Relaxed structures from a DFT study of interstitial Mg at the threading screw (c-type) dislocation in GaN (P63mc)

They can include metastable forms and reference structures, such as a clean host or a free molecule. Learned potentials proposed many of the starting structures, and made any amorphous part.

The defect in the dipole's cell (Ga336MgN336), relaxed in r2SCAN:
673
Lattice="17.5781 -19.2567 2.5678 20.6375 19.2567 -2.5087 0 0 10.3674" pbc="T T T"
N 15.388 13.281 -1.384
N 16.973 10.524 -1.336
N 23.312 10.575 -1.299
N 24.898 13.338 -1.284
N 20.143 10.551 -1.24
N 18.555 13.306 -1.183
N 21.725 13.329 -1.154
N 23.297 16.098 -0.982
Ga 13.751 8.687 -0.917
Ga 26.515 8.747 -0.878
N 20.121 16.085 -0.937
Ga 15.35 11.436 -0.797
Ga 15.343 5.943 -0.66
Ga 24.905 6.009 -0.676
Ga 16.943 8.694 -0.683
Ga 23.321 8.741 -0.664
Ga 24.923 11.487 -0.725
Ga 20.133 8.717 -0.597
Ga 18.538 11.454 -0.614
Ga 21.729 11.476 -0.592
Ga 16.942 14.197 -0.568
Ga 18.538 5.96 -0.512
Ga 21.725 5.983 -0.517
Ga 20.129 14.214 -0.451
Ga 23.322 14.227 -0.501
Ga 23.314 3.249 -0.362
Ga 16.95 3.21 -0.331
Ga 20.137 3.224 -0.288
N 4.255 3.24 -0.241
Ga 18.519 16.953 -0.224
Ga 21.707 16.966 -0.213
Ga 12.198 0.462 0.021
Ga 15.382 0.466 -0.011
Ga 18.562 0.47 -0.005
Ga 21.732 0.483 -0.009
N 7.498 3.227 0.064
N 32.847 3.237 0.111
N 9.265 0.388 0.238
Ga 2.641 2.289 0.245
Ga 23.373 -2.265 0.354
Ga 5.832 2.285 0.361
Ga 34.488 2.26 0.434
N 28.199 -3.23 0.482
Ga 13.825 -2.281 0.483
N 9.053 5.941 0.504
N 31.242 5.972 0.513
Ga 26.544 -2.263 0.565
Ga 31.281 2.192 0.69
N 29.618 3.204 0.689
N 10.619 8.687 0.694
Ga 24.972 -5.029 0.768
N 8.949 -3.14 0.783
N 10.741 3.207 0.809
N 29.661 8.738 0.754
N 7.432 -5.916 0.928
Ga 12.245 -5.016 0.915
Ga 10.636 -2.239 0.943
Ga 9.052 2.382 0.876
Ga 7.395 5.027 0.878
Ga 32.886 5.034 0.909
N 12.222 5.934 0.971
N 28.073 5.97 0.95
N 13.794 8.681 1.038
Ga 26.559 -7.806 1.076
N 31.398 -3.198 1.149
N 26.487 8.739 1.076
Ga 10.653 -7.759 1.155
Ga 28.13 -5.049 1.18
Ga 8.985 7.768 1.151
N 15.395 11.421 1.154
N 24.901 11.502 1.23
N 5.817 -3.159 1.323
N 26.483 3.185 1.32
Ga 29.72 5.021 1.343
N 15.371 5.911 1.296
N 24.895 5.968 1.276
N 16.966 8.676 1.27
N 23.31 8.729 1.289
N 18.557 11.456 1.338
Ga 29.74 -7.807 1.443
Ga 9.065 -4.977 1.371
Ga 29.702 -2.298 1.448
N 13.799 3.131 1.436
Ga 10.583 5.017 1.392
N 18.55 5.928 1.442
N 21.725 5.95 1.437
N 20.138 8.705 1.356
N 21.726 11.484 1.361
N 16.985 14.21 1.385
Ga 7.478 -7.759 1.508
N 34.533 -3.183 1.522
Ga 12.164 7.775 1.536
N 20.141 14.238 1.501
N 23.312 14.257 1.452
N 28.192 0.348 1.622
N 16.968 3.161 1.625
N 23.323 3.188 1.595
Ga 28.116 7.812 1.558
Ga 13.761 10.518 1.647
Ga 31.331 -5.061 1.689
N 7.166 -0.368 1.67
N 20.146 3.179 1.667
Ga 26.524 10.575 1.724
N 18.547 16.996 1.728
N 21.718 17.005 1.74
Ga 5.878 -5.024 1.792
N 4.171 -0.388 1.815
Ga 28.129 2.298 1.782
Ga 26.522 5.065 1.806
Ga 15.349 7.772 1.838
Ga 24.927 7.822 1.849
Ga 15.381 13.237 1.84
Ga 7.4 -2.249 1.896
N 1.034 -0.407 1.868
N 32.909 -0.406 1.945
N 36.084 -0.413 1.94
N 15.41 0.392 1.944
N 21.756 0.425 1.947
N 24.932 0.414 1.888
Ga 13.751 5.02 1.867
Ga 16.957 10.514 1.893
Ga 23.333 10.567 1.93
Ga 24.931 13.324 1.943
N 29.453 -0.353 1.989
N 12.251 0.287 1.976
N 18.58 0.417 1.95
Ga 18.546 7.784 1.995
Ga 21.737 7.806 2
Ga 20.143 10.544 1.991
Ga 18.55 13.278 2.048
Ga 12.228 2.217 2.053
Ga 16.949 5.036 2.093
Ga 23.332 5.063 2.074
Ga 21.736 13.306 2.075
Ga 4.252 -2.276 2.197
N 20.203 -2.329 2.248
Ga 32.916 -2.33 2.175
Ga 24.931 2.311 2.247
N 2.623 2.353 2.201
Ga 20.142 5.049 2.155
Ga 23.326 16.06 2.246
N 15.414 -16.021 2.338
N 18.621 -16.018 2.268
N 17.014 -2.338 2.274
N 23.402 -2.332 2.315
Ga 8.808 0.344 2.315
Ga 15.378 2.285 2.314
N 5.808 2.381 2.31
Ga 20.131 16.044 2.291
N 13.837 -2.362 2.434
Ga 18.559 2.297 2.388
Ga 21.743 2.307 2.376
N 34.45 2.348 2.391
N 17.009 -13.284 2.525
N 20.217 -13.284 2.522
N 18.612 -5.072 2.482
N 21.807 -5.07 2.523
N 26.622 -2.395 2.542
N 18.612 -10.547 2.617
N 17.014 -7.81 2.637
N 20.212 -7.81 2.617
N 15.419 -5.079 2.587
Ga 26.49 -0.487 2.629
Ga 2.609 0.464 2.602
Ga 5.722 0.475 2.593
N 13.805 -13.277 2.697
N 23.427 -13.295 2.697
N 21.816 -10.551 2.688
N 15.411 -10.544 2.703
N 24.999 -5.073 2.724
Ga 17 -0.455 2.694
Ga 20.17 -0.448 2.687
Ga 23.342 -0.44 2.696
Ga 31.328 0.448 2.694
Ga 34.503 0.441 2.715
Ga 37.667 0.454 2.684
N 31.231 2.342 2.737
Ga 17.031 -16.972 2.825
N 13.815 -7.812 2.807
N 23.41 -7.813 2.751
Ga 13.844 -0.46 2.752
N 8.966 2.27 2.833
N 7.422 5.056 2.83
N 25.014 -10.567 2.916
N 12.205 -10.531 2.934
N 12.234 -5.088 2.867
N 10.681 -2.421 2.902
N 32.848 5.068 2.864
N 26.593 -7.831 3.031
Ga 18.613 -3.202 2.972
Ga 21.795 -3.196 2.998
Ga 4.206 3.212 2.986
Ga 18.615 -14.22 3.077
N 10.613 -7.766 3.111
N 28.183 -5.137 3.138
Ga 15.443 -3.209 3.067
Ga 10.72 -0.535 3.109
N 9.03 7.757 3.108
Ga 15.43 -14.224 3.159
Ga 21.796 -14.223 3.157
Ga 20.204 -11.467 3.249
Ga 17.028 -5.958 3.207
Ga 20.206 -5.954 3.178
Ga 24.983 -3.188 3.166
Ga 17.022 -11.467 3.255
Ga 18.615 -8.711 3.263
Ga 21.794 -8.713 3.324
Ga 23.381 -5.955 3.301
N 9.013 -4.987 3.332
Ga 7.379 3.177 3.277
Ga 32.863 3.178 3.27
N 29.645 5.021 3.308
Ga 13.836 -11.456 3.415
Ga 23.382 -11.476 3.407
Ga 15.435 -8.712 3.355
N 29.788 -7.827 3.399
Ga 13.855 -5.97 3.391
Ga 12.304 -3.238 3.369
N 29.88 -2.599 3.398
N 10.627 4.964 3.354
Ga 24.966 -8.731 3.536
N 7.436 -7.748 3.465
N 12.204 7.74 3.494
N 28.072 7.806 3.513
Ga 12.242 -8.697 3.586
Ga 26.534 -5.992 3.601
N 31.417 -5.115 3.636
N 13.797 10.507 3.603
Ga 10.654 -11.459 3.707
Ga 10.658 -5.928 3.736
N 5.848 -4.976 3.75
Ga 28.161 -3.327 3.693
N 27.953 2.312 3.743
Ga 8.979 5.918 3.729
Ga 31.29 5.95 3.736
N 26.491 10.574 3.678
N 13.796 4.978 3.824
N 26.453 5.075 3.759
N 15.38 7.751 3.794
N 24.893 7.821 3.802
N 16.984 10.509 3.846
N 15.423 13.244 3.791
Ga 9.066 -8.686 3.915
Ga 28.149 -8.733 3.867
N 7.433 -2.168 3.854
Ga 29.482 -0.847 3.888
Ga 29.681 3.176 3.892
N 18.56 7.769 3.947
Ga 10.572 8.685 3.923
N 20.149 10.545 3.943
N 23.316 10.571 3.883
N 24.902 13.334 3.898
Ga 29.755 -6.003 4.035
Ga 9.083 -3.161 3.987
N 12.24 2.173 3.998
Ga 10.563 3.132 4.001
N 16.967 5.006 4.047
N 23.303 5.043 4.027
N 21.728 7.795 3.952
Ga 29.704 8.73 3.979
N 18.568 13.294 4.001
N 21.733 13.323 4.028
N 32.99 -2.309 4.112
N 20.139 5.024 4.107
Ga 7.481 -5.924 4.155
N 4.259 -2.23 4.152
N 24.87 2.278 4.202
Ga 12.153 5.922 4.199
Ga 28.106 5.98 4.158
N 20.143 16.076 4.245
N 23.306 16.094 4.201
N 15.38 2.243 4.267
N 18.553 2.262 4.341
N 21.719 2.273 4.329
Ga 13.751 8.681 4.267
Ga 26.52 8.74 4.302
Ga 31.38 -3.324 4.396
Ga 15.363 11.414 4.387
Ga 5.9 -3.172 4.548
N 5.854 0.537 4.524
Ga 26.473 3.304 4.545
Ga 15.343 5.94 4.524
Ga 24.906 6.011 4.502
Ga 16.947 8.685 4.501
Ga 23.323 8.739 4.518
Ga 24.926 11.484 4.457
N 26.278 -0.565 4.576
N 16.969 -0.494 4.648
N 20.139 -0.488 4.64
N 23.271 -0.49 4.647
N 31.163 0.106 4.614
N 2.653 0.505 4.552
N 34.494 0.508 4.644
N 37.681 0.498 4.634
Ga 20.136 8.713 4.587
Ga 18.545 11.446 4.569
Ga 21.733 11.473 4.591
Ga 16.955 14.183 4.622
N 13.774 -0.51 4.708
Ga 27.738 0.608 4.709
Ga 13.741 3.195 4.659
Ga 18.54 5.956 4.671
Ga 21.727 5.979 4.666
Ga 20.137 14.207 4.73
Ga 23.327 14.224 4.681
N 17.009 -16.913 4.782
Ga 34.53 -3.251 4.767
Ga 23.313 3.244 4.819
N 18.596 -3.23 4.926
Ga 7.511 -0.402 4.908
N 4.252 3.24 4.943
Ga 16.949 3.209 4.852
Ga 20.136 3.223 4.895
Ga 18.546 16.947 4.948
N 18.607 -14.173 5.031
N 15.391 -3.233 5.023
N 21.799 -3.231 4.954
Ga 4.265 -0.447 5.048
Ga 21.721 16.964 4.969
N 15.41 -14.18 5.114
N 21.803 -14.168 5.109
N 20.209 -5.968 5.132
N 25.014 -3.241 5.128
Ga 1.065 -0.459 5.094
Ga 32.914 -0.536 5.107
N 10.466 -0.406 5.09
Ga 24.829 0.501 5.138
N 17.008 -11.441 5.208
N 20.209 -11.439 5.202
N 18.609 -8.704 5.216
N 17.005 -5.967 5.16
Ga 36.088 -0.468 5.163
Ga 12.197 0.462 5.205
Ga 15.38 0.465 5.173
Ga 18.556 0.469 5.18
Ga 21.712 0.481 5.179
N 7.497 3.227 5.247
N 15.406 -8.701 5.308
N 21.812 -8.71 5.277
N 13.797 -5.96 5.347
N 23.414 -5.975 5.258
N 12.168 -3.204 5.332
N 32.827 3.273 5.259
N 23.409 -11.455 5.36
N 13.806 -11.439 5.368
N 9.267 0.389 5.42
Ga 2.637 2.288 5.428
Ga 18.607 -16.049 5.497
N 12.201 -8.697 5.543
N 25.011 -8.73 5.492
Ga 17.005 -2.285 5.503
Ga 20.191 -2.282 5.476
Ga 23.378 -2.273 5.539
Ga 5.831 2.285 5.544
Ga 15.421 -16.06 5.57
N 26.615 -5.979 5.559
Ga 34.46 2.257 5.622
N 10.611 -11.46 5.665
N 10.593 -5.93 5.695
Ga 18.611 -5.035 5.712
N 28.292 -3.2 5.671
Ga 13.825 -2.282 5.667
N 9.053 5.942 5.688
N 31.232 5.985 5.703
Ga 17.019 -13.3 5.753
Ga 20.198 -13.296 5.751
Ga 18.611 -10.543 5.847
N 28.197 -8.745 5.824
Ga 20.205 -7.789 5.848
Ga 15.427 -5.036 5.818
Ga 21.796 -5.034 5.753
Ga 26.579 -2.285 5.767
Ga 13.84 -13.297 5.908
Ga 23.378 -13.306 5.924
Ga 15.429 -10.541 5.931
Ga 21.794 -10.546 5.918
N 9.023 -8.691 5.87
Ga 17.021 -7.788 5.867
N 29.536 3.269 5.865
N 10.619 8.691 5.879
N 29.657 8.749 5.936
Ga 13.836 -7.786 6.037
Ga 23.388 -7.795 5.981
N 29.802 -5.989 5.992
Ga 24.975 -5.036 5.956
N 8.951 -3.142 5.966
Ga 29.784 0.337 6.032
N 10.741 3.209 5.993
Ga 24.978 -10.564 6.145
N 7.434 -5.919 6.111
Ga 12.245 -5.018 6.099
Ga 10.637 -2.24 6.126
Ga 9.052 2.383 6.059
Ga 7.395 5.027 6.061
Ga 32.92 5.113 6.09
N 28.03 6.017 6.117
Ga 12.242 -10.538 6.159
Ga 31.299 2.751 6.221
N 12.221 5.936 6.155
N 13.793 8.684 6.222
Ga 10.653 -7.762 6.337
Ga 26.565 -7.803 6.261
N 31.48 -3.286 6.333
Ga 8.985 7.77 6.335
N 26.474 8.758 6.257
N 15.399 11.415 6.34
Ga 28.158 -5.035 6.365
N 24.896 11.51 6.413
N 5.821 -3.161 6.506
N 26.394 3.307 6.496
Ga 29.661 5.12 6.544
N 15.369 5.913 6.48
N 24.86 6.012 6.455
N 16.965 8.675 6.454
N 20.133 8.709 6.539
N 23.297 8.746 6.471
N 18.554 11.46 6.523
N 21.721 11.49 6.544
Ga 29.741 -7.818 6.631
Ga 9.066 -4.978 6.554
N 27.906 0.631 6.62
N 13.797 3.132 6.62
Ga 10.583 5.018 6.576
N 18.546 5.93 6.625
N 21.713 5.959 6.62
N 16.98 14.215 6.577
N 23.31 14.259 6.636
Ga 7.48 -7.762 6.691
N 34.568 -3.212 6.72
Ga 12.163 7.777 6.72
Ga 28.103 7.847 6.744
N 20.14 14.239 6.685
N 16.965 3.162 6.808
N 23.295 3.204 6.773
Ga 13.759 10.522 6.83
Ga 31.376 -5.119 6.869
Ga 29.9 -2.402 6.862
N 7.171 -0.37 6.853
N 20.138 3.182 6.85
Ga 26.519 10.588 6.908
N 18.554 16.995 6.905
N 21.719 17.005 6.924
Ga 5.88 -5.026 6.975
N 1.069 -0.41 7.047
N 4.184 -0.389 6.997
N 33.18 -0.424 6.992
Ga 26.478 5.141 7.01
Ga 15.347 7.773 7.022
Ga 24.91 7.85 7.037
Ga 15.384 13.228 7.032
Ga 7.403 -2.25 7.079
N 36.186 -0.419 7.114
N 15.409 0.393 7.128
N 18.576 0.417 7.135
N 21.747 0.43 7.134
N 24.916 0.435 7.091
Ga 27.973 2.427 7.054
Ga 13.75 5.021 7.05
Ga 16.958 10.512 7.079
Ga 23.327 10.578 7.115
Ga 24.929 13.329 7.128
N 12.251 0.288 7.159
Ga 12.227 2.217 7.237
Ga 18.544 7.785 7.18
Ga 21.731 7.813 7.183
Ga 20.14 10.548 7.174
Ga 18.548 13.283 7.231
Ga 32.968 -2.272 7.341
Ga 16.946 5.037 7.277
Ga 20.136 5.052 7.339
Ga 23.318 5.077 7.257
Ga 21.734 13.309 7.26
Ga 4.259 -2.277 7.38
N 20.202 -2.327 7.432
N 30.41 -0.634 7.372
Ga 24.898 2.339 7.428
N 2.63 2.354 7.384
Ga 23.326 16.061 7.429
N 15.394 -16.024 7.529
N 18.614 -16.02 7.452
N 17.014 -2.338 7.457
N 23.397 -2.323 7.496
Ga 8.812 0.345 7.497
Ga 15.376 2.285 7.498
N 5.811 2.381 7.494
Ga 20.132 16.043 7.474
N 13.837 -2.361 7.618
Ga 18.554 2.298 7.572
Ga 21.732 2.312 7.562
N 34.456 2.351 7.586
N 17.01 -13.284 7.708
N 20.216 -13.284 7.705
N 18.614 -5.071 7.665
N 21.809 -5.067 7.707
N 26.628 -2.321 7.733
N 18.613 -10.546 7.8
N 17.016 -7.807 7.82
N 20.214 -7.808 7.801
N 15.42 -5.078 7.771
Ga 26.554 -0.385 7.824
Ga 2.63 0.464 7.785
Ga 5.73 0.475 7.776
N 13.821 -13.255 7.866
N 23.427 -13.294 7.88
N 15.416 -10.538 7.884
N 21.817 -10.549 7.872
N 23.412 -7.806 7.936
N 25.005 -5.055 7.909
Ga 13.844 -0.459 7.936
Ga 16.999 -0.455 7.878
Ga 20.167 -0.447 7.872
Ga 23.341 -0.432 7.881
Ga 34.626 0.421 7.885
Ga 37.723 0.457 7.871
Ga 17.021 -16.974 8.008
N 13.816 -7.81 7.99
Mg 31.804 0.6 8.044
N 8.968 2.27 8.016
N 7.424 5.057 8.014
N 32.879 5.133 8.041
N 25.015 -10.563 8.1
N 12.206 -10.526 8.116
N 12.234 -5.087 8.051
N 10.681 -2.42 8.086
N 31.254 2.551 8.052
N 26.596 -7.822 8.215
Ga 18.613 -3.201 8.155
Ga 21.795 -3.193 8.18
Ga 4.21 3.213 8.17
Ga 15.433 -14.221 8.341
Ga 18.615 -14.22 8.26
Ga 21.796 -14.223 8.34
N 10.613 -7.762 8.294
N 28.184 -5.099 8.318
Ga 15.443 -3.209 8.251
Ga 24.988 -3.161 8.332
Ga 10.721 -0.534 8.294
N 9.031 7.759 8.292
Ga 17.024 -11.466 8.438
Ga 20.205 -11.466 8.432
Ga 18.617 -8.71 8.446
Ga 17.03 -5.956 8.39
Ga 20.207 -5.953 8.362
Ga 15.438 -8.707 8.538
Ga 21.797 -8.71 8.507
Ga 23.387 -5.946 8.484
N 9.013 -4.985 8.515
Ga 7.381 3.178 8.461
Ga 32.945 3.28 8.548
N 10.628 4.965 8.537
N 29.623 5.083 8.493
Ga 23.384 -11.474 8.59
Ga 13.845 -11.437 8.598
N 29.786 -7.816 8.587
N 7.434 -7.742 8.648
Ga 13.856 -5.968 8.575
Ga 12.304 -3.237 8.552
Ga 24.969 -8.725 8.719
N 12.205 7.743 8.678
N 28.064 7.823 8.7
Ga 12.243 -8.691 8.77
Ga 26.542 -5.977 8.777
N 31.434 -5.133 8.818
N 29.871 -2.6 8.793
N 13.794 10.515 8.785
Ga 10.652 -11.437 8.894
Ga 10.658 -5.924 8.92
N 5.847 -4.973 8.934
Ga 28.138 -3.276 8.894
Ga 8.981 5.919 8.913
Ga 31.293 5.972 8.925
N 26.487 10.581 8.863
N 7.432 -2.167 9.038
N 27.967 2.312 8.982
N 13.796 4.98 9.007
N 26.452 5.08 8.962
N 15.379 7.755 8.977
N 24.89 7.825 8.99
Ga 9.065 -8.676 9.099
Ga 28.149 -8.727 9.052
Ga 29.654 3.241 9.107
N 18.556 7.774 9.132
N 21.724 7.8 9.136
Ga 10.573 8.687 9.106
Ga 29.751 -5.981 9.213
Ga 9.083 -3.159 9.171
Ga 29.874 -0.655 9.212
N 12.241 2.173 9.182
Ga 10.565 3.133 9.185
N 16.966 5.007 9.231
N 23.299 5.049 9.21
Ga 29.702 8.738 9.165
Ga 7.48 -5.919 9.339
N 32.982 -2.257 9.301
N 4.259 -2.229 9.336
N 20.137 5.026 9.292
N 24.864 2.297 9.379
Ga 12.154 5.924 9.383
Ga 28.098 6.001 9.364
N 15.381 2.244 9.451
N 18.554 2.263 9.525
N 21.72 2.277 9.515
Ga 31.42 -3.349 9.587
Ga 5.9 -3.17 9.732
N 2.657 0.505 9.738
N 5.856 0.537 9.708
Ga 26.485 3.277 9.737
N 16.973 -0.492 9.832
N 20.151 -0.484 9.825
N 23.305 -0.481 9.831
N 26.409 -0.466 9.806
N 37.695 0.497 9.825
Ga 13.742 3.196 9.843
Ga 34.525 -3.229 9.931
N 13.775 -0.509 9.892
N 34.524 0.484 9.857
N 17.023 -16.909 9.965
Ga 28.055 0.478 9.987
N 31.349 0.469 10.031
N 18.596 -3.227 10.109
N 21.797 -3.226 10.137
Ga 7.511 -0.402 10.093
N 18.612 -14.169 10.214
N 15.391 -3.231 10.207
Ga 4.267 -0.448 10.234
N 15.416 -14.168 10.296
N 21.805 -14.167 10.293
N 17.006 -5.963 10.343
N 20.21 -5.965 10.315
N 25 -3.227 10.294
Ga 1.073 -0.461 10.283
Ga 32.922 -0.5 10.35
N 10.466 -0.406 10.275
Ga 24.882 0.517 10.291
N 17.011 -11.436 10.391
N 20.211 -11.437 10.385
N 18.611 -8.701 10.399
N 23.413 -5.971 10.441
Ga 36.112 -0.48 10.353
N 23.409 -11.455 10.543
N 15.41 -8.693 10.491
N 21.813 -8.708 10.461
N 13.797 -5.957 10.531
N 12.167 -3.203 10.515
N 13.817 -11.416 10.551
Ga 15.439 -16.05 10.748
Ga 18.616 -16.043 10.68
N 12.202 -8.689 10.726
N 25.009 -8.732 10.675
N 26.602 -5.985 10.737
Ga 17.006 -2.283 10.687
Ga 20.191 -2.279 10.66
N 10.611 -11.441 10.848
Ga 17.026 -13.294 10.938
Ga 20.202 -13.293 10.935
N 10.592 -5.927 10.879
Ga 18.612 -5.033 10.895
Ga 21.795 -5.031 10.936
Ga 18.614 -10.54 11.031
N 28.196 -8.741 11.009
Ga 20.206 -7.787 11.031
Ga 15.428 -5.034 11.002
Ga 13.865 -13.262 11.111
Ga 23.38 -13.306 11.107
Ga 15.438 -10.528 11.118
Ga 21.796 -10.545 11.101
N 9.022 -8.684 11.055
Ga 17.024 -7.783 11.052
Ga 13.837 -7.781 11.221
Ga 23.388 -7.792 11.164
N 29.789 -5.971 11.171
Ga 24.977 -10.565 11.329
Ga 12.245 -10.527 11.346
